Computed properties of YZn4Ga (Cmmm)

YZn4Ga was derived from YCu4Ga (Cmmm; itself a constructed crystal) by replacing Cu by Zn.

Structure relaxed by PBEsol in the program VASP. Also run on that structure: the hybrid HSE06 (VASP). Relaxed separately: the machine-learned potential PET-OMat-S and rMS-RPBEl (VASP).

Computing times, on virtual CPUs of a shared Intel Xeon server
Method | k-points | One run
PBEsol (VASP) | 8×8×9 | 2 min on 2 CPUs
rMS-RPBEl (VASP) | 8×8×9 | 2.5 min on 16 CPUs
HSE06 (VASP) | 6×6×8 | 27 min on 16 CPUs
PET-OMat-S | n/a | under 1 s on 1 CPU
One run is the wall time to compute the 6-atom cell from scratch, at fixed geometry with those k-points, plus any analysis of its bands, orbitals and charges, which differs between methods. HSE06 (VASP) takes its exact exchange from every second k-point along each axis.

HSE06 tends to make a metal's bands too wide and its moments too large, so a GGA is often nearer to measurement. rMS-RPBEl is a regularised meta-GGA “made simple”, meant for molecules on metals. The density of states is a broadened average over interpolated bands, and can be 20% or more from the value at the Fermi level itself.

The crystal is orthorhombic (Cmmm). Its primitive cell in JSON:
{"lattice_angstrom": [[2.5876, -4.654, 0.0], [2.5876, 4.654, 0.0], [0.0, 0.0, 4.1291]], "species": ["Zn", "Zn", "Zn", "Zn", "Ga", "Y"], "fractional": [[0.0, 0.5, 0.5], [0.5, 0.0, 0.5], [0.6765, 0.3235, 0.0], [0.3235, 0.6765, 0.0], [0.5, 0.5, 0.5], [0.0, 0.0, 0.0]]}

Property | Method and value
Formation energy (eV/atom) | PBEsol gives −0.317, PET-OMat-S gives −0.292
Volume per atom (Å³) | PBEsol gives 16.58, PET-OMat-S gives 17.50, rMS-RPBEl gives 17.15
Bulk modulus (GPa) | PBEsol gives 87, PET-OMat-S gives 73
Density of states at E_F (states/eV per atom) | PBEsol gives 0.26, HSE06 gives 0.19, rMS-RPBEl gives 0.27
Shear modulus (GPa) | PBEsol gives 50, PET-OMat-S gives 37
Debye temperature from elasticity (K) | PBEsol gives 346, PET-OMat-S gives 303

It has no band gap in PBEsol, and the states at the Fermi level are mainly Y d and Zn p. It has none in HSE06 either. mBEEF in the program VASP has no result, as its relaxation didn't settle in 14 steps.

At 0 K, PET-OMat-S finds a vibration that is very soft or unstable.